Relaxed structures: amorphous SiO2/HfO2 with an oxide layer of 50% Al and 50% Pa

Each slab has the added oxide between SiO2 below and HfO2 above. Learned potentials melted, quenched and relaxed it. DFT then relaxed only its middle, for up to 12 steps.

A slab (Al4Hf24O112Pa4Si24), relaxed in r2SCAN:
168
Lattice="10.5 0 0 0 10.5 0 0 0 29" pbc="T T F"
O 3.287 2.171 5.237
O 3.533 9.895 5.181
O 1.272 0.677 5.27
O 3.229 7.18 5.531
O 9.991 2.781 5.624
O 2.45 4.68 5.748
Si 2.821 0.724 5.784
O 5.011 3.895 5.925
O 9.232 0.253 5.973
Si 0.002 1.269 6.031
O 7.404 2.807 6.081
Si 3.462 3.5 6.144
Si 3.416 8.642 6.212
Si 2.376 6.126 6.442
Si 8.826 3.444 6.552
O 0.836 6.633 6.604
O 8.62 5.064 6.651
Si 6.089 3.212 6.928
O 1.993 8.897 7.008
O 4.726 8.61 7.145
O 7.237 9.408 7.099
O 6.768 6.92 7.345
Si 8.752 9.887 7.273
O 3.221 0.674 7.391
O 9.786 8.64 7.445
Si 0.744 7.982 7.534
O 0.48 1.343 7.591
O 3.233 3.182 7.743
O 5.498 1.942 7.75
Si 7.53 5.58 7.767
Si 6.188 8.374 7.763
O 6.457 4.384 7.98
O 3.021 6.167 7.957
O 9.069 2.975 8.094
Si 3.953 1.817 8.292
O 8.807 0.345 8.592
Si 9.789 1.639 8.651
O 1.111 7.482 9.066
O 8.207 6.113 9.164
Si 2.231 6.324 9.396
O 6.457 8.379 9.359
O 4.067 1.433 9.829
O 1.569 4.971 10.015
Si 7.188 7.025 10.044
O 9.817 2.015 10.239
O 5.919 6.066 10.319
O 3.346 6.766 10.491
O 6.668 0.579 10.774
Si 5.173 1.216 11.016
Si 4.73 6.548 11.303
O 7.835 7.725 11.329
Si 1.702 4.413 11.571
O 5.446 2.68 11.675
Si 9.686 2.831 11.669
O 3.115 3.63 11.726
O 0.739 3.167 11.893
O 5.084 8.007 11.91
O 4.604 10.445 11.856
O 8.939 4.208 12.111
Pa 6.924 9.477 12.157
O 4.787 5.38 12.441
Si 4.518 3.76 12.473
O 1.531 5.645 12.564
O 9.043 1.739 12.747
Al 3.929 9.217 13.021
O 8.553 9.032 13.401
O 6.771 0.865 13.762
Al 8.928 4.735 13.818
O 3.278 7.698 13.808
O 3.294 0.261 13.912
Al 1.774 6.722 13.896
Si 8.025 1.883 14.01
O 4.681 3.339 14.027
O 0.507 7.925 13.967
O 5.469 9.152 13.99
O 8.851 6.452 14.234
Si 9.446 7.943 14.285
O 7.618 3.458 14.373
O 1.882 2.811 14.509
Si 2.297 1.246 14.766
O 10.155 4.085 14.906
O 6.406 5.844 14.942
O 0.98 0.411 15.081
O 1.819 5.549 15.274
O 8.78 1.285 15.363
Si 1.185 4.04 15.373
Hf 5.744 4.019 15.523
Pa 5.079 7.305 15.454
Pa 5.261 0.231 15.567
Al 9.976 0.004 15.722
O 9.306 8.839 15.753
O 3.371 1.501 16.002
O 4.267 5.357 16.037
O 3.849 9.041 16.07
O 6.216 2.012 16.178
O 6.501 8.966 16.191
O 1.546 3.731 17.04
O 9.775 0.305 17.468
O 6.804 4.047 17.473
Pa 8.158 2.003 17.6
O 6.907 6.943 17.573
Hf 8.064 8.678 17.614
O 9.377 3.795 17.719
Hf 2.926 5.454 17.679
O 1.807 7.248 17.653
O 4.295 7.186 17.706
O 1.906 0.103 17.813
O 4.512 0.245 17.822
O 7.254 0.152 17.797
O 4.111 3.592 17.782
O 9.419 7.058 17.781
Hf 3.048 1.833 18.011
Hf 2.995 8.901 18.026
Hf 8.179 5.459 18.184
Hf 0.366 0.129 19.202
Hf 0.315 3.688 19.186
Hf 5.506 3.738 19.227
O 1.48 5.317 19.212
Hf 5.602 7.133 19.247
Hf 0.386 7.204 19.183
Hf 5.798 0.152 19.314
O 1.489 2.065 19.305
O 6.737 2.066 19.279
O 6.768 8.81 19.312
O 1.498 8.889 19.538
O 9.47 8.993 19.511
O 9.445 1.888 19.576
O 4.165 5.444 19.566
O 6.759 5.413 19.633
O 4.247 1.907 19.714
O 9.489 5.399 19.744
O 4.253 8.921 19.671
O 0.102 0.168 21.336
O 5.351 0.178 21.322
O 0.104 3.67 21.339
O 5.352 3.675 21.323
O 0.104 7.172 21.34
O 5.353 7.177 21.319
O 2.824 0.172 21.518
O 8.076 0.181 21.529
O 2.826 3.675 21.521
O 8.078 3.678 21.527
O 2.824 7.175 21.516
O 8.08 7.18 21.528
Hf 3.943 1.925 21.804
Hf 9.194 1.928 21.823
Hf 3.942 5.427 21.803
Hf 9.195 5.428 21.823
Hf 3.942 8.925 21.801
Hf 9.194 8.931 21.822
Hf 1.362 0.171 22.916
Hf 6.603 0.18 22.911
Hf 1.363 3.672 22.918
Hf 6.604 3.679 22.91
Hf 1.362 7.173 22.918
Hf 6.604 7.18 22.908
O 0.072 1.922 23.292
O 2.514 1.921 23.335
O 5.313 1.932 23.279
O 7.754 1.931 23.346
O 0.067 5.42 23.296
O 2.51 5.426 23.335
O 5.311 5.432 23.277
O 7.752 5.43 23.34
O 0.067 8.928 23.295
O 2.511 8.92 23.336
O 5.312 8.929 23.275
O 7.752 8.931 23.341

A slab (Al4Hf24O112Pa4Si24), relaxed in r2SCAN:
168
Lattice="10.5 0 0 0 10.5 0 0 0 29" pbc="T T F"
O 6.418 1.572 5.332
O 4.098 6.416 5.333
O 6.151 4.342 5.358
O 1.29 6.825 5.378
O 8.534 3.008 5.505
O 9.166 7.465 5.478
O 7.341 9.453 5.639
O 0.769 2.7 5.904
Si 6.956 3.012 5.902
O 6.619 6.899 5.91
O 4.811 10.078 5.897
O 10.021 4.987 5.967
Si 5.498 5.743 5.966
Si 6.309 0.128 6.092
Si 10.364 6.546 6.108
Si 2.75 7.057 6.072
Si 7.791 7.989 6.192
Si 9.867 3.431 6.313
O 2.774 8.665 6.303
O 2.642 0.963 6.362
Si 3.431 10.082 6.726
Si 2.055 2.389 6.86
O 3.116 3.634 6.881
O 6.863 2.955 7.535
O 5.06 5.32 7.472
O 2.64 6.227 7.466
O 6.517 0.387 7.677
O 10.346 6.828 7.719
Si 3.524 4.917 7.825
O 8.091 8.083 7.8
O 9.66 3.035 7.888
O 3.594 10.123 8.332
O 1.585 2.335 8.419
O 10.23 0.421 8.633
Si 6.589 1.735 8.562
Si 9.029 7.041 8.639
Si 0.029 2.033 8.837
O 8.13 5.674 8.813
O 5.209 2.017 9.343
O 3.272 4.667 9.412
O 7.654 1.227 9.745
O 9.656 8.143 9.704
Si 10.353 9.65 9.723
Si 2.984 9.937 9.833
O 1.437 9.438 9.858
O 10.201 2.583 10.338
Si 7.943 5.358 10.388
O 3.105 0.902 10.513
O 7.639 3.776 10.604
O 3.748 8.811 10.729
Si 4.485 1.738 10.787
Si 7.999 0.187 10.939
O 7.226 9.267 10.877
Si 3.396 4.564 11.031
O 9.493 5.204 10.992
O 7.098 6.559 11.016
O 9.594 10.336 10.978
Si 9.232 3.585 11.141
O 4.154 3.201 11.387
O 4.162 5.89 11.624
O 5.35 0.866 11.807
Si 7.312 7.957 11.844
O 1.992 4.53 11.897
O 7.853 0.835 12.445
Pa 3.934 7.769 12.555
O 8.731 7.854 12.598
O 9.124 3.171 12.677
O 6.02 8.078 12.817
O 1.905 6.946 12.999
Si 1.706 5.302 13.303
Si 8.761 1.793 13.396
O 0.141 5.337 13.746
O 3.78 9.534 13.748
O 10.214 1.204 13.777
O 1.167 9.376 13.893
Pa 5.602 0.586 14.012
Pa 10.166 7.38 14.086
O 4.841 2.209 14.347
O 2.587 4.95 14.586
Si 0.167 10.427 14.608
O 7.806 1.933 14.668
O 9.399 9.425 14.854
O 3.79 7.382 15.226
O 6.72 9.773 15.208
O 8.547 6.75 15.255
O 5.048 4.662 15.712
Al 3.669 5.672 15.732
Pa 2.722 9.195 15.68
O 0.984 0.357 15.95
O 0.846 7.677 15.97
O 4.202 0.155 16.114
Al 8.166 9.551 16.119
O 7.53 3.981 16.325
Al 8.035 2.246 16.385
Al 7.901 5.661 16.407
O 8.781 0.585 16.746
O 6.561 1.975 17.393
Hf 5.586 3.92 17.369
O 8.706 8.603 17.543
O 3.848 5.921 17.593
O 6.56 6.07 17.555
O 4.141 2.434 17.848
O 1.228 2.516 17.762
O 9.178 2.626 17.816
O 1.178 5.704 17.813
O 9.136 5.711 17.75
O 3.526 8.885 17.777
Hf 5.123 0.564 17.947
Hf 0.081 0.807 17.898
O 6.183 9.257 17.856
Hf 0.045 7.48 17.985
O 0.814 9.373 18.015
Hf 5.178 7.524 18.198
Hf 0.079 4.112 18.325
O 6.777 4.01 19.201
Hf 2.714 2.423 19.299
Hf 2.657 5.758 19.328
Hf 7.775 9.246 19.291
Hf 7.812 2.23 19.367
Hf 7.823 5.807 19.385
Hf 2.37 9.346 19.406
O 6.685 0.573 19.504
O 1.492 0.711 19.483
O 1.46 7.503 19.522
O 3.975 0.459 19.647
O 9.246 0.518 19.607
O 6.664 7.51 19.647
O 1.466 4.063 19.752
O 3.973 4.14 19.791
O 4.017 7.44 19.821
O 9.248 7.506 19.756
O 9.244 4.126 19.864
O 2.856 2.296 21.438
O 8.106 2.296 21.441
O 2.856 5.798 21.438
O 8.106 5.797 21.44
O 2.857 9.296 21.438
O 8.106 9.294 21.44
O 0.133 2.293 21.64
O 5.385 2.295 21.636
O 0.134 5.793 21.639
O 5.385 5.794 21.635
O 0.134 9.293 21.637
O 5.384 9.296 21.635
Hf 4.273 0.546 21.922
Hf 9.523 0.541 21.925
Hf 4.273 4.046 21.921
Hf 9.522 4.042 21.926
Hf 4.272 7.545 21.921
Hf 9.521 7.543 21.926
Hf 1.609 2.293 23.025
Hf 6.858 2.294 23.026
Hf 1.609 5.792 23.025
Hf 6.859 5.794 23.026
Hf 1.61 9.291 23.024
Hf 6.857 9.294 23.025
O 2.906 0.544 23.395
O 5.713 0.545 23.447
O 8.155 0.543 23.398
O 2.904 4.045 23.393
O 5.713 4.046 23.449
O 8.154 4.046 23.399
O 2.906 7.545 23.396
O 5.714 7.545 23.447
O 8.155 7.545 23.4
O 0.464 0.542 23.451
O 0.464 4.043 23.453
O 0.466 7.543 23.45

A slab (Al4Hf24O112Pa4Si24), relaxed in r2SCAN:
168
Lattice="10.5 0 0 0 10.5 0 0 0 29" pbc="T T F"
O 5.259 4.156 5.243
O 2.559 4.74 5.173
O 4.433 6.752 5.187
O 10.474 4.151 5.51
Si 4.066 5.213 5.621
O 2.59 8.597 5.62
O 5.955 1.586 5.728
O 5.133 9.379 5.683
O 7.864 3.404 5.921
O 10.284 9.016 5.898
Si 4.122 8.143 6.026
Si 6.244 3.152 6.107
Si 1.242 4.993 6.125
O 0.971 6.608 6.156
O 7.634 10.082 6.184
Si 6.064 0.06 6.341
Si 1.165 8.214 6.327
Si 9.262 3.897 6.585
Si 8.955 9.348 6.824
O 3.843 5.244 7.22
O 9.126 5.378 7.227
O 8.441 7.936 7.397
O 4.256 7.725 7.624
O 5.896 3.523 7.653
O 1.379 4.453 7.677
O 5.434 0.229 7.841
O 9.848 2.943 7.8
O 1.408 8.662 7.861
O 6.817 6.023 8.001
O 9.446 10.3 8.038
Si 8.358 6.497 8.077
Si 3.867 6.323 8.414
Si 6.134 4.733 8.715
Si 0.545 3.571 8.774
O 7.487 1.467 9.174
O 2.516 6.707 9.221
Si 6.213 0.362 9.302
Si 1.976 8.244 9.3
Si 8.655 0.284 9.371
O 1.306 2.27 9.363
O 4.863 5.575 9.383
O 8.83 6.396 9.624
O 3.174 9.263 9.603
O 7.397 9.715 9.7
O 0.192 4.605 9.959
O 6.684 4.353 10.191
O 9.962 0.564 10.336
O 4.991 0.49 10.365
O 0.819 8.371 10.445
Si 0.916 1.282 10.591
Si 9.613 5.524 10.722
Si 3.696 10.095 10.885
O 2.26 0.537 11.155
Al 5.699 5.09 11.548
O 3.975 5.309 11.686
O 0.474 2.368 11.779
O 9.002 4.413 11.777
O 9.953 6.63 11.867
Si 0.622 7.792 11.958
O 4.179 9.063 12.002
O 1.94 6.993 12.318
O 8.282 1.999 12.418
Si 9.523 2.955 12.362
O 6.366 6.617 12.379
O 3.923 2.322 12.793
Si 3.04 5.902 12.833
O 6.086 4.004 12.971
Al 5.076 7.859 13.015
O 0.136 8.921 13.013
O 2.156 4.622 13.381
Si 5.215 2.797 13.64
Pa 2.035 2.576 13.736
O 3.959 6.755 13.849
O 9.991 3.104 13.915
Pa 8.058 5.818 13.882
O 6.118 1.532 14.079
O 8.525 10.362 14.051
O 8.686 7.742 14.179
O 5.725 8.974 14.207
Si 9.52 9.127 14.22
O 1.996 0.69 14.526
Hf 8.165 1.769 14.483
O 4.505 3.422 15.037
O 9.762 5.462 15.119
O 6.6 6.203 15.218
O 7.709 3.781 15.302
O 1.753 3.324 15.699
O 10.256 9.418 15.66
Pa 5.819 10.096 15.839
O 9.902 1.597 15.9
Al 2.494 -0.001 16.088
Hf 5.917 4.549 16.108
O 3.382 8.964 16.203
O 7.247 1.173 16.276
Pa 10.164 3.916 16.481
O 7.121 8.714 16.54
O 3.605 1.244 16.619
Si 10.162 0.196 16.699
O 4.057 5.265 17.033
Hf 3.332 3.137 17.118
O 1.196 0.089 17.363
Hf 3.453 7.359 17.441
O 5.561 3.08 17.61
O 6.655 5.362 17.796
O 9.04 0.174 17.859
O 9.544 5.493 17.852
O 5.709 0.16 18.035
O 1.363 3.704 18.04
Hf 7.245 7.357 18.03
O 8.896 3.032 18.06
O 1.694 6.513 18.069
O 5.254 7.763 18.138
Hf 7.197 1.728 18.294
O 9.144 7.936 18.259
Al 0.078 7.007 18.694
O 3.202 8.667 18.981
O 3.605 3.495 19.166
Hf 5.419 4.527 19.325
Hf 8.671 4.552 19.503
Hf 2.109 4.924 19.476
Hf 5.129 9.475 19.492
Hf 1.815 10.082 19.522
O 0.47 8.552 19.614
O 7.109 8.682 19.576
Hf 9.028 9.603 19.565
O 7.013 3.325 19.72
O 3.83 5.912 19.911
O 3.669 0.433 19.995
O 0.144 0.593 20.017
O 7.486 0.677 19.956
O 0.148 5.703 20.001
O 7.306 5.952 19.967
O 1.966 4.663 21.605
O 5.467 4.664 21.605
O 8.968 4.663 21.604
O 1.967 9.912 21.606
O 5.466 9.913 21.606
O 8.969 9.913 21.607
O 1.967 1.938 21.798
O 5.467 1.939 21.8
O 8.965 1.939 21.798
O 1.966 7.19 21.797
O 5.467 7.19 21.8
O 8.966 7.189 21.798
Hf 0.215 0.824 22.088
Hf 3.716 0.823 22.089
Hf 7.216 0.824 22.089
Hf 0.216 6.074 22.087
Hf 3.716 6.075 22.087
Hf 7.216 6.075 22.087
Hf 1.967 3.409 23.188
Hf 5.467 3.41 23.188
Hf 8.967 3.41 23.188
Hf 1.967 8.659 23.189
Hf 5.468 8.66 23.19
Hf 8.968 8.659 23.19
O 0.216 2.263 23.611
O 3.717 2.263 23.614
O 7.216 2.262 23.616
O 0.216 4.704 23.561
O 3.716 4.704 23.561
O 7.218 4.703 23.561
O 0.217 7.511 23.613
O 3.716 7.512 23.613
O 7.217 7.511 23.615
O 0.217 9.954 23.563
O 3.717 9.953 23.564
O 7.216 9.952 23.563

A slab (Al4Hf24O112Pa4Si24), relaxed in r2SCAN:
168
Lattice="10.5 0 0 0 10.5 0 0 0 29" pbc="T T F"
O 8.712 0.802 5.41
O 0.924 1.578 5.525
O 3.571 0.845 5.577
O 3.072 6.178 5.566
O 9.361 3.34 5.652
O 2.744 3.464 5.666
O 6.132 10.405 5.808
O 8.337 8.736 5.852
Si 9.87 1.815 5.99
O 0.664 5.128 5.973
O 4.128 8.732 6.036
Si 2.43 1.911 6.094
O 8.807 6.131 6.062
Si 2.249 4.91 6.214
Si 7.721 10.218 6.154
Si 4.583 10.281 6.335
Si 9.651 4.77 6.396
Si 3.612 7.319 6.622
Si 8.448 7.494 6.892
O 4.711 6.505 7.5
O 9.931 1.533 7.593
O 7.008 7.413 7.586
O 2.352 7.602 7.632
O 2.51 1.845 7.721
O 2.392 4.998 7.839
O 7.852 10.403 7.766
O 4.439 0.126 7.938
O 9.295 4.494 7.968
O 9.434 7.773 8.17
O 7.606 2.42 8.262
Si 8.604 1.15 8.447
O 6.715 4.896 8.35
Si 6.062 6.389 8.361
Si 3.667 1.329 8.74
Si 7.96 3.932 8.721
Si 2.115 6.365 8.671
O 4.771 2.489 9.116
O 0.657 6.22 9.301
Si 9.978 7.276 9.584
O 3.129 6.677 9.921
O 5.79 6.822 9.863
O 8.822 0.776 10.006
O 3.167 0.502 10.076
O 8.185 4.046 10.313
O 8.765 6.607 10.388
O 0.15 8.47 10.449
Si 4.448 7.248 10.646
O 4.548 8.874 10.726
Si 4.744 2.69 10.775
Si 4.284 10.429 11.125
O 5.337 1.2 11.199
O 3.212 2.846 11.279
Si 8.428 5.307 11.304
O 5.501 3.958 11.418
Si 8.591 0.483 11.588
Si 0.341 8.956 11.972
O 7.348 9.997 12.029
O 4.632 6.493 12.076
O 7.155 5.75 12.221
O 9.93 10.259 12.185
O 1.895 4.901 12.3
O 9.587 4.991 12.319
O 1.891 9.242 12.334
O 8.34 1.875 12.367
Si 5.63 5.237 12.44
Si 2.374 3.375 12.57
O 4.147 10.24 12.765
O 1.161 2.404 12.966
O 10.439 7.771 13.037
Hf 0.528 5.662 13.451
Si 2.878 9.544 13.591
O 3.328 3.463 13.876
Pa 6.363 9.62 13.888
Si 8.132 2.056 13.979
O 5.532 4.96 14.017
O 7.867 3.622 14.302
O 3.519 8.296 14.365
O 8.026 8.569 14.358
O 6.877 1.111 14.456
Al 0.43 2.486 14.54
O 2.397 0.148 14.592
Al 9.684 8.156 14.649
O 9.454 1.615 14.747
O 0.236 4.228 14.861
O 1.714 6.329 15.009
O 9.496 6.421 15.016
Pa 7.627 5.374 15.389
Hf 4.145 4.113 15.507
Al 3.087 7.205 15.666
O 0.228 8.967 15.709
O 5.785 9.197 15.738
Al 2.686 1.015 16.01
O 1.261 2.066 16.034
O 4.124 2.057 16.069
O 4.334 6.032 16.062
O 6.191 4.139 16.43
O 2.379 4.339 16.775
Pa 0.645 5.422 16.821
O 8.738 4.732 17.038
O 7.064 6.91 17.095
O 2.204 7.591 17.195
O 1.987 0.178 17.459
O 4.496 0.056 17.619
Hf 0.58 8.947 17.638
O 9.844 0.153 17.709
Pa 5.698 1.962 17.671
O 9.981 7.208 17.672
O 7.065 0.271 17.768
Hf 5.849 9.001 17.796
Hf 0.559 1.75 17.924
O 4.463 3.837 17.953
Hf 5.608 5.612 17.996
O 4.68 7.391 18.032
O 0.127 3.682 18.096
O 7.204 2.675 18.812
O 1.878 5.658 19.032
Hf 8.772 3.909 19.103
Hf 8.495 7.098 19.076
Hf 8.506 0.043 19.197
Hf 3.212 0.17 19.218
O 2.08 2.07 19.197
Hf 2.916 3.979 19.209
O 7.224 5.437 19.218
Hf 3.05 7.342 19.208
O 7.294 8.757 19.186
O 1.931 9.014 19.364
O 4.624 1.795 19.601
O 9.631 1.907 19.6
O 9.752 8.957 19.596
O 4.365 5.534 19.698
O 9.735 5.574 19.728
O 4.53 9.121 19.694
O 3.312 0.256 21.304
O 8.565 0.25 21.302
O 3.313 3.743 21.295
O 8.568 3.762 21.294
O 3.319 7.233 21.3
O 8.571 7.261 21.293
O 0.591 0.252 21.509
O 5.837 0.254 21.498
O 0.59 3.755 21.496
O 5.842 3.752 21.482
O 5.844 7.249 21.484
O 0.598 7.255 21.493
Hf 4.721 2.004 21.784
Hf 9.979 2.005 21.787
Hf 4.722 5.499 21.778
Hf 9.978 5.507 21.78
Hf 4.73 8.998 21.782
Hf 9.978 9.002 21.791
Hf 2.063 0.25 22.892
Hf 7.309 0.254 22.883
Hf 2.062 3.751 22.883
Hf 7.306 3.757 22.875
Hf 2.062 7.247 22.885
Hf 7.312 7.252 22.875
O 8.598 2.011 23.248
O 8.599 5.511 23.245
O 3.354 8.994 23.248
O 0.911 2.005 23.317
O 3.352 2.003 23.26
O 6.159 2.01 23.307
O 0.909 5.505 23.312
O 3.352 5.49 23.255
O 6.157 5.503 23.304
O 0.913 8.997 23.322
O 6.163 9 23.306
O 8.601 9.003 23.258

A slab (Al4Hf24O112Pa4Si24), relaxed in r2SCAN:
168
Lattice="10.5 0 0 0 10.5 0 0 0 29" pbc="T T F"
O 4.519 5.859 5.11
O 6.736 7.377 5.249
O 4.384 8.617 5.212
O 4.951 3.143 5.445
O 5.227 0.574 5.647
O 8.844 5.83 5.588
Si 5.155 7.275 5.633
O 8.979 3.137 5.786
O 2.621 10.382 5.899
O 0.638 4.596 6.044
Si 4.517 4.554 6.101
Si 4.161 9.939 6.118
Si 8.043 7.101 6.184
O 9.036 8.365 6.246
O 8.569 0.456 6.293
Si 9.541 4.578 6.303
O 1.422 2.11 6.354
Si 5.426 1.963 6.462
Si 8.461 1.982 6.808
O 3.075 4.313 6.795
Si 1.598 0.597 6.935
Si 1.624 3.633 6.908
O 6.899 2.22 7.027
Si 9.264 9.726 7.082
O 0.322 10.137 7.127
O 5.689 4.797 7.208
O 5.017 7.252 7.26
O 7.51 6.721 7.682
O 4.508 1.939 7.816
O 4.37 9.854 7.758
O 9.303 4.631 7.937
Si 6.006 6.187 7.98
O 9.339 2.092 8.19
O 2.257 0.732 8.413
O 1.1 3.578 8.461
O 8.564 9.489 8.55
Si 3.866 0.668 8.599
Si 10.008 3.449 8.822
O 5.801 6.117 9.574
O 6.087 8.673 9.622
Si 7.383 9.676 9.648
O 6.784 0.685 9.755
O 4.049 0.769 10.229
O 10.186 3.502 10.422
O 3.665 7.317 10.383
Si 5.299 7.444 10.393
O 1.842 5.166 10.635
O 8.043 9.56 11.131
O 2.256 2.583 11.185
Si 1.135 3.812 11.227
O 1.753 0.011 11.406
Si 2.912 1.124 11.398
Si 2.844 6.244 11.354
O 5.37 3.051 11.649
Pa 6.332 1.208 11.816
O 5.757 7.572 11.933
O 4.011 5.331 12.002
O 7.838 2.236 12.405
O 1.996 7.077 12.423
O 10.271 8.988 12.39
O 8.247 7.289 12.51
Si 8.632 8.86 12.495
Si 5.161 4.376 12.572
O 3.887 0.858 12.72
O 0.616 3.994 12.728
O 6.569 5.196 12.655
Si 0.724 10.347 12.662
O 10.337 1.151 12.798
Si 6.76 6.783 12.97
O 7.954 9.764 13.609
Pa 9.597 2.913 13.833
O 1.548 9.81 13.942
O 4.701 3.903 14.041
Hf 1.107 7.865 13.983
O 5.953 0.822 14.07
Si 4.346 0.381 14.299
O 6.446 7.156 14.482
O 4.36 9.3 14.581
O 9.81 7.66 14.796
O 9.164 4.695 14.87
Al 7.352 0.115 15.012
O 0.427 2.409 15.248
O 1.504 6.433 15.284
O 3.756 1.295 15.43
O 8.52 1.389 15.366
Si 4.782 4.442 15.565
O 4.334 6.014 15.707
Hf 5.239 7.968 15.886
O 6.253 4.138 16.126
Pa 9.853 6.157 16.267
O 6.651 9.583 16.272
O 3.543 3.797 16.463
Hf 10.128 1.384 16.742
O 0.566 10.185 16.773
Hf 2.581 5.871 16.92
Al 3.771 2.059 16.983
O 3.471 8.049 17.044
O 0.636 4.716 17.11
O 8.446 5.409 17.763
O 0.953 7.283 17.754
O 6.013 7.506 17.758
O 5.359 2.18 17.902
O 8.771 0.072 17.953
O 3.165 0.764 18.042
O 1.087 2.285 18.017
O 8.831 7.94 18.066
O 9.029 2.767 18.159
Pa 6.836 3.96 18.207
Al 3.399 9.446 18.159
Hf 7.107 9.204 18.331
Hf 10.498 9.167 18.37
O 5.104 5.057 18.46
Al 0.156 3.751 18.685
O 2.559 5.375 18.812
O 5.042 9.772 18.803
O 1.962 9.407 19.17
Hf 1.731 1.169 19.623
O 10.439 5.298 19.623
Hf 8.79 6.479 19.636
Hf 5.414 6.654 19.592
Hf 5.262 1.152 19.658
Hf 8.762 1.311 19.7
Hf 1.684 6.837 19.709
O 7.11 0.116 19.828
O 10.42 0.136 19.824
O 7.102 5.339 19.915
O 6.931 2.573 20.059
O 3.612 7.546 20.112
O 7.062 7.893 20.087
O 3.503 2.132 20.209
O 0.091 2.638 20.209
O 10.387 7.851 20.175
O 1.772 1.345 21.818
O 5.265 1.343 21.82
O 8.759 1.343 21.82
O 1.769 6.602 21.793
O 5.262 6.597 21.797
O 8.761 6.598 21.794
O 1.769 3.872 22.003
O 5.264 3.87 22.014
O 8.765 3.869 22.009
O 1.771 9.129 21.991
O 5.274 9.127 21.994
O 8.769 9.127 21.992
Hf 0.017 2.757 22.301
Hf 3.516 2.754 22.305
Hf 7.014 2.756 22.307
Hf 0.02 8.012 22.272
Hf 3.521 8.009 22.273
Hf 7.019 8.008 22.276
Hf 1.772 0.088 23.396
Hf 5.272 0.088 23.398
Hf 8.77 0.087 23.397
Hf 8.766 5.35 23.384
Hf 1.768 5.35 23.382
Hf 5.265 5.35 23.389
O 0.016 6.642 23.744
O 0.019 1.383 23.771
O 3.518 1.382 23.78
O 7.014 1.384 23.781
O 0.019 4.202 23.818
O 3.513 4.2 23.826
O 7.017 4.202 23.824
O 3.514 6.642 23.751
O 7.014 6.642 23.752
O 0.021 9.44 23.81
O 3.522 9.438 23.81
O 7.023 9.439 23.815
